Relaxed point defects in TlPb3HfNb3O13 (R3)

Each is one defect in a periodic cell, named by the atoms that it adds and removes. Nearby atoms may have rearranged, and its site needn't be the most stable one. Unless it was free, the lattice is the bulk crystal's, which may come from another functional.

Pb in place of one Tl atom (Hf8Nb24O104Pb25Tl7, charge +1), relaxed in r2SCAN:
168
Lattice="-7.6339 4.4074 12.2185 -7.6339 -4.4074 -12.2185 0 -8.8149 12.2185" pbc="T T T"
O -7.619 -6.065 -6.576
O -9.074 -3.591 -6.579
O -6.202 -3.566 -6.577
Tl -7.631 -8.81 -6.09
Tl -11.444 -2.207 -6.089
Tl -3.815 -2.205 -6.081
O -9.1 -5.36 -4.246
O -6.075 -5.198 -4.245
O -7.725 -2.662 -4.246
Pb -9.483 -7.505 -3.217
Pb -4.025 -4.452 -3.213
Pb -9.395 -1.26 -3.215
Hf -7.635 -4.408 -3.144
O -7.749 -6.105 -1.974
O -6.109 -3.656 -1.974
O -9.045 -3.458 -1.973
O -7.623 -10.572 -0.471
O -9.06 -8.018 -0.463
O -6.226 -8.003 -0.458
O -11.451 -3.828 -0.457
O -3.795 -3.84 -0.461
O -10.047 -1.367 -0.463
O -5.226 -1.39 -0.46
O -12.978 -1.334 -0.475
O -2.306 -1.324 -0.477
Nb -7.497 -6.61 -0.1
Nb -9.61 -3.424 -0.1
Nb -5.794 -3.183 -0.102
Tl -11.45 -6.612 0.009
Tl -3.814 -6.613 0.009
Tl -7.629 0.001 0.011
O -9.066 -5.215 0.334
O -6.222 -5.243 0.333
O -7.618 -2.761 0.335
O -9.089 -9.778 1.857
O -6.077 -9.617 1.859
O -7.727 -7.067 1.862
O -5.285 -3.158 1.862
O -12.927 -3.146 1.856
O -9.888 -2.992 1.862
O -2.253 -2.98 1.857
O -11.56 -0.461 1.856
O -3.894 -0.455 1.855
Pb -9.471 -11.909 2.929
Pb -4.028 -8.862 2.903
Pb -9.399 -5.667 2.903
Pb -13.299 -5.296 2.896
Pb -5.665 -5.303 2.901
Pb -7.84 -2.246 2.904
Pb -0.217 -2.242 2.933
Pb -13.215 0.934 2.94
Pb -5.574 0.941 2.895
Hf -7.634 -8.815 2.96
Hf -11.451 -2.204 2.959
Hf -3.817 -2.204 2.96
O -7.637 -4.405 3.569
O -7.751 -10.509 4.136
O -6.106 -8.069 4.131
O -9.046 -7.87 4.131
O -11.571 -3.898 4.13
O -3.926 -3.9 4.13
O -2.292 -1.457 4.136
O -9.93 -1.447 4.13
O -12.858 -1.252 4.137
O -5.223 -1.25 4.13
O -11.439 -8.267 5.649
O -3.802 -8.27 5.647
O -12.891 -5.795 5.643
O -10.023 -5.773 5.644
O -5.254 -5.796 5.643
O -2.387 -5.774 5.646
O -7.62 -1.654 5.645
O -9.071 0.819 5.646
O -6.204 0.841 5.646
Nb -7.497 -11.016 6.012
Nb -9.608 -7.831 6.007
Nb -5.793 -7.594 6.006
Nb -11.313 -4.407 6.005
Nb -3.679 -4.407 6.005
Nb -13.423 -1.219 6.013
Nb -5.791 -1.219 6.006
Nb -9.611 -0.982 6.005
Nb -1.978 -0.984 6.011
Tl -7.63 -4.407 6.127
O -7.617 -7.177 6.45
O -10.043 -3.035 6.446
O -5.241 -3.007 6.447
O -9.06 -9.62 6.452
O -6.225 -9.647 6.452
O -12.877 -3.008 6.452
O -2.407 -3.036 6.45
O -11.434 -0.563 6.454
O -3.8 -0.564 6.453
O -12.929 -7.569 7.976
O -5.28 -7.565 7.97
O -9.892 -7.402 7.971
O -2.244 -7.408 7.976
O -11.545 -4.867 7.969
O -3.907 -4.866 7.97
O -9.1 -0.952 7.97
O -6.074 -0.787 7.97
O -7.723 1.76 7.977
Pb -13.255 -9.711 8.977
Pb -5.667 -9.71 9.001
Pb -7.841 -6.652 8.999
Pb -0.223 -6.621 8.978
Pb -13.212 -3.461 9
Pb -5.583 -3.466 8.996
Pb -9.479 -3.1 8.995
Pb -4.023 -0.047 9.003
Pb -9.415 3.114 8.991
Hf -11.453 -6.612 9.068
Hf -3.814 -6.612 9.068
Hf -7.634 0.001 9.067
O -7.637 -8.81 9.673
O -11.453 -2.201 9.673
O -3.821 -2.202 9.673
O -11.571 -8.313 10.234
O -3.92 -8.307 10.243
O -9.929 -5.864 10.245
O -2.283 -5.86 10.234
O -12.865 -5.668 10.245
O -5.222 -5.663 10.244
O -7.749 -1.692 10.244
O -6.114 0.757 10.244
O -9.047 0.956 10.235
O -7.62 -6.069 11.764
O -9.076 -3.591 11.761
O -6.202 -3.566 11.763
Nb -11.322 -8.813 12.119
Nb -3.663 -8.815 12.114
Nb -13.429 -5.633 12.116
Nb -5.79 -5.631 12.116
Nb -9.612 -5.39 12.115
Nb -1.973 -5.4 12.117
Nb -7.494 -2.202 12.115
Nb -9.604 0.99 12.12
Nb -5.802 1.23 12.114
O -12.961 -7.469 12.539
O -2.326 -7.484 12.541
O -7.623 1.73 12.545
O -10.065 -7.444 12.56
O -5.212 -7.413 12.554
O -11.448 -5.004 12.557
O -3.789 -4.992 12.562
O -9.049 -0.786 12.559
O -6.241 -0.807 12.554
O -9.104 -5.365 14.079
O -6.067 -5.2 14.08
O -7.727 -2.656 14.079
Pb -9.479 -7.51 15.123
Pb -4.019 -4.448 15.123
Pb -9.403 -1.26 15.122
Hf -7.633 -4.408 15.172
O -11.46 -6.616 15.801
O -3.808 -6.611 15.795
O -7.641 0.013 15.795
O -7.747 -6.102 16.347
O -6.11 -3.656 16.346
O -9.042 -3.46 16.348
Nb -7.496 -6.609 18.22
Nb -9.607 -3.425 18.22
Nb -5.794 -3.186 18.217
O -9.059 -5.213 18.668
O -6.225 -5.238 18.666
O -7.618 -2.769 18.67
O -7.63 -4.402 21.999
Pb -7.606 -4.393 24.284

Hf in place of one Nb atom (Hf9Nb23O104Pb24Tl8, charge -1), loosely relaxed in r2SCAN:
168
Lattice="-7.6339 4.4074 12.2185 -7.6339 -4.4074 -12.2185 0 -8.8149 12.2185" pbc="T T T"
O -7.611 -6.052 -6.56
O -9.069 -3.586 -6.578
O -6.206 -3.569 -6.579
O -9.102 -5.364 -4.24
O -6.089 -5.228 -4.234
O -7.72 -2.665 -4.249
Pb -3.987 -4.484 -3.288
Pb -9.474 -7.505 -3.221
Pb -9.397 -1.268 -3.213
Hf -7.629 -4.412 -3.147
O -7.75 -6.106 -1.974
O -6.117 -3.649 -1.975
O -9.047 -3.459 -1.984
O -7.618 -10.475 -0.461
O -9.068 -8.004 -0.463
O -6.202 -7.98 -0.462
O -11.433 -3.87 -0.47
O -12.89 -1.392 -0.469
O -10.017 -1.371 -0.461
O -5.252 -1.385 -0.464
O -2.385 -1.365 -0.457
O -3.798 -3.857 -0.445
Nb -7.493 -6.612 -0.103
Nb -9.605 -3.431 -0.106
Nb -5.791 -3.187 -0.11
Tl -11.446 -6.613 0.01
Tl -15.256 -0.009 0.012
Tl -7.638 -0.006 0.027
O -9.057 -5.222 0.337
O -6.221 -5.243 0.34
O -7.615 -2.773 0.333
O -9.096 -9.772 1.862
O -6.068 -9.609 1.864
O -7.724 -7.07 1.862
O -12.91 -3.172 1.856
O -5.273 -3.161 1.859
O -9.892 -3.019 1.851
O -2.243 -2.997 1.869
O -11.562 -0.462 1.85
O -3.904 -0.457 1.863
Pb -9.473 -11.917 2.898
Pb -4.014 -8.876 2.905
Pb -9.401 -5.667 2.894
Pb -13.288 -5.3 2.895
Pb -5.668 -5.29 2.891
Pb -7.871 -2.228 2.916
Pb -0.188 -2.24 2.913
Pb -13.209 0.932 2.903
Pb -5.582 0.935 2.898
Hf -7.629 -8.817 2.96
Hf -11.435 -2.197 2.964
Hf -3.81 -2.208 2.958
O -7.647 -4.403 3.572
O -7.746 -10.51 4.131
O -6.107 -8.067 4.131
O -9.042 -7.874 4.13
O -11.565 -3.904 4.128
O -3.929 -3.899 4.133
O -2.285 -1.456 4.131
O -9.908 -1.433 4.051
O -12.876 -1.268 4.118
O -5.206 -1.248 4.134
O -11.436 -8.284 5.647
O -3.803 -8.263 5.644
O -12.889 -5.82 5.644
O -10.021 -5.786 5.638
O -5.252 -5.797 5.649
O -2.385 -5.773 5.642
O -7.585 -1.672 5.635
O -6.187 0.837 5.647
O -9.069 0.882 5.596
Nb -7.492 -11.021 6.006
Nb -9.609 -7.838 6.005
Nb -5.791 -7.598 6.006
Nb -11.326 -4.429 6.001
Nb -3.673 -4.406 6.007
Nb -13.369 -1.217 6.017
Nb -5.765 -1.218 6.01
Hf -9.577 -1.038 6.009
Nb -1.941 -0.988 6.002
Nb -7.537 2.156 5.988
Tl -15.252 -4.402 6.124
Tl -7.624 -4.418 6.125
Tl -11.426 2.171 6.149
Tl -3.831 2.198 6.131
O -12.885 -3.032 6.441
O -2.396 -3.042 6.448
O -9.058 -9.623 6.453
O -6.227 -9.644 6.451
O -7.616 -7.179 6.45
O -10.048 -3.066 6.452
O -5.229 -3.012 6.459
O -11.492 -0.556 6.482
O -3.78 -0.572 6.456
O -12.918 -7.572 7.973
O -5.281 -7.569 7.973
O -9.888 -7.406 7.971
O -2.254 -7.401 7.97
O -11.552 -4.88 7.967
O -3.903 -4.867 7.973
O -9.129 -0.941 8.033
O -6.072 -0.789 7.972
O -7.715 1.752 7.977
Pb -13.309 -9.727 8.97
Pb -5.66 -9.723 8.999
Pb -7.849 -6.655 9.008
Pb -0.203 -6.657 9
Pb -13.213 -3.471 8.993
Pb -5.581 -3.466 8.999
Pb -9.467 -3.095 8.996
Pb -4.025 -0.038 9.002
Pb -9.394 3.14 9.002
Hf -11.449 -6.62 9.071
Hf -3.813 -6.615 9.068
Hf -7.64 -0.001 9.07
O -7.635 -8.816 9.675
O -11.451 -2.222 9.659
O -3.819 -2.203 9.67
O -11.565 -8.316 10.238
O -3.927 -8.309 10.241
O -9.926 -5.869 10.245
O -2.289 -5.867 10.242
O -12.859 -5.668 10.243
O -5.222 -5.666 10.241
O -7.728 -1.7 10.246
O -6.103 0.74 10.246
O -9.029 0.964 10.252
O -7.616 -6.071 11.757
O -9.065 -3.6 11.757
O -6.198 -3.575 11.756
Nb -11.308 -8.818 12.113
Nb -3.677 -8.817 12.116
Nb -13.421 -5.63 12.117
Nb -5.788 -5.631 12.115
Nb -9.609 -5.4 12.125
Nb -1.972 -5.395 12.114
Nb -7.491 -2.208 12.115
Nb -9.604 0.982 12.122
Nb -5.79 1.219 12.118
Tl -11.442 -2.204 12.217
O -10.039 -7.449 12.546
O -12.875 -7.418 12.555
O -5.24 -7.419 12.56
O -2.404 -7.446 12.559
O -11.433 -4.975 12.564
O -3.796 -4.976 12.56
O -9.057 -0.81 12.556
O -6.219 -0.841 12.559
O -7.613 1.639 12.569
O -9.101 -5.359 14.082
O -6.065 -5.194 14.075
O -7.723 -2.654 14.083
Pb -4.024 -4.451 15.12
Pb -9.394 -1.26 15.112
Pb -9.461 -7.54 15.199
Hf -7.63 -4.407 15.17
O -11.45 -6.624 15.807
O -3.819 -6.614 15.782
O -7.632 0.003 15.786
O -7.712 -6.097 16.335
O -6.104 -3.658 16.34
O -9.04 -3.464 16.348
Nb -9.605 -3.425 18.223
Nb -5.806 -3.222 18.226
O -9.059 -5.207 18.669
O -6.244 -5.243 18.663
O -7.622 -2.767 18.671
O -7.636 -4.407 21.888
